Relaxed structures: Bi2Te3 on WS2

In the stack, the two sheets are strained by up to about 3% to share a cell.

The stack (Bi14S26Te21W13), relaxed in r2SCAN+rVV10:
74
Lattice="11.5026 0 0 5.7513 9.9616 0 0 0 28.1907" pbc="T T F"
S 6.63 0.255 7.009
S 3.541 1.024 7.01
S 11.947 1.795 6.998
S 8.846 2.558 7.006
S 5.751 3.319 7.014
S 2.654 4.088 7.012
S 11.061 4.856 7.011
S 7.968 5.616 7.009
S 4.867 6.38 7.001
S 13.266 7.149 7.006
S 10.177 7.916 7.011
S 7.084 8.683 6.995
S 15.481 9.45 6.99
W 0 0 8.541
W 15.043 7.662 8.55
W 8.405 0.765 8.556
W 5.308 1.532 8.573
W 2.211 2.3 8.566
W 10.616 3.065 8.562
W 7.522 3.83 8.571
W 4.425 4.599 8.569
W 12.83 5.364 8.57
W 9.733 6.131 8.571
W 6.638 6.897 8.555
W 11.945 8.428 8.568
W 8.848 9.197 8.562
S 6.641 0.252 10.126
S 3.531 1.021 10.128
S 11.938 1.779 10.109
S 8.851 2.544 10.121
S 5.752 3.322 10.133
S 2.655 4.088 10.131
S 11.06 4.849 10.13
S 7.961 5.624 10.126
S 4.871 6.397 10.112
S 13.282 7.156 10.121
S 10.172 7.921 10.128
S 7.07 8.69 10.102
S 15.491 9.448 10.095
Te 5.24 1.123 13.616
Te 12.644 2.55 13.624
Te 8.525 3.969 13.618
Te 4.414 5.376 13.623
Te 11.808 6.81 13.616
Te 7.716 8.226 13.63
Te 15.09 9.662 13.637
Bi 0.312 0.172 15.358
Bi 7.701 1.594 15.354
Bi 3.598 3.018 15.352
Bi 10.991 4.442 15.352
Bi 6.886 5.858 15.354
Bi 14.274 7.283 15.356
Bi 10.171 8.708 15.352
Te 2.774 0.642 17.414
Te 10.171 2.067 17.411
Te 6.062 3.492 17.417
Te 13.455 4.914 17.412
Te 9.348 6.337 17.411
Te 5.239 7.761 17.411
Te 12.636 9.183 17.413
Bi 5.24 1.119 19.476
Bi 12.634 2.541 19.476
Bi 8.524 3.965 19.476
Bi 4.419 5.387 19.476
Bi 11.813 6.811 19.476
Bi 7.705 8.235 19.476
Bi 15.099 9.657 19.476
Te 0.311 0.17 21.204
Te 7.704 1.593 21.204
Te 3.597 3.016 21.203
Te 10.991 4.439 21.203
Te 6.883 5.862 21.204
Te 14.277 7.286 21.203
Te 10.169 8.708 21.203
